Relaxed structures: BiTeI on HfSeS

In the stack, the two sheets are strained by up to about 3% to share a cell.

The stack (Bi3Hf4I3S4Se4Te3), relaxed in r2SCAN+rVV10:
21
Lattice="7.4618 0 0 -3.7309 6.4621 0 0 0 24.2957" pbc="T T F"
Se 1.867 1.077 7.019
Se 5.595 1.077 7.02
Se 0 4.309 7.02
Se 3.731 4.307 7.018
Hf 3.73 0.001 8.608
Hf 1.868 3.231 8.608
Hf 5.595 3.231 8.608
Hf -3.73 6.461 8.608
S 0.007 2.152 9.961
S 3.732 2.155 9.981
S -1.868 5.381 9.975
S 1.861 5.39 9.97
I 2.801 0.175 13.481
I -0.945 2.326 13.492
I 2.805 4.471 13.484
Bi 0.31 0.169 15.588
Bi 4.041 2.325 15.581
Bi 0.31 4.478 15.588
Te 5.286 0.168 17.318
Te 1.551 2.324 17.318
Te -2.176 4.48 17.318
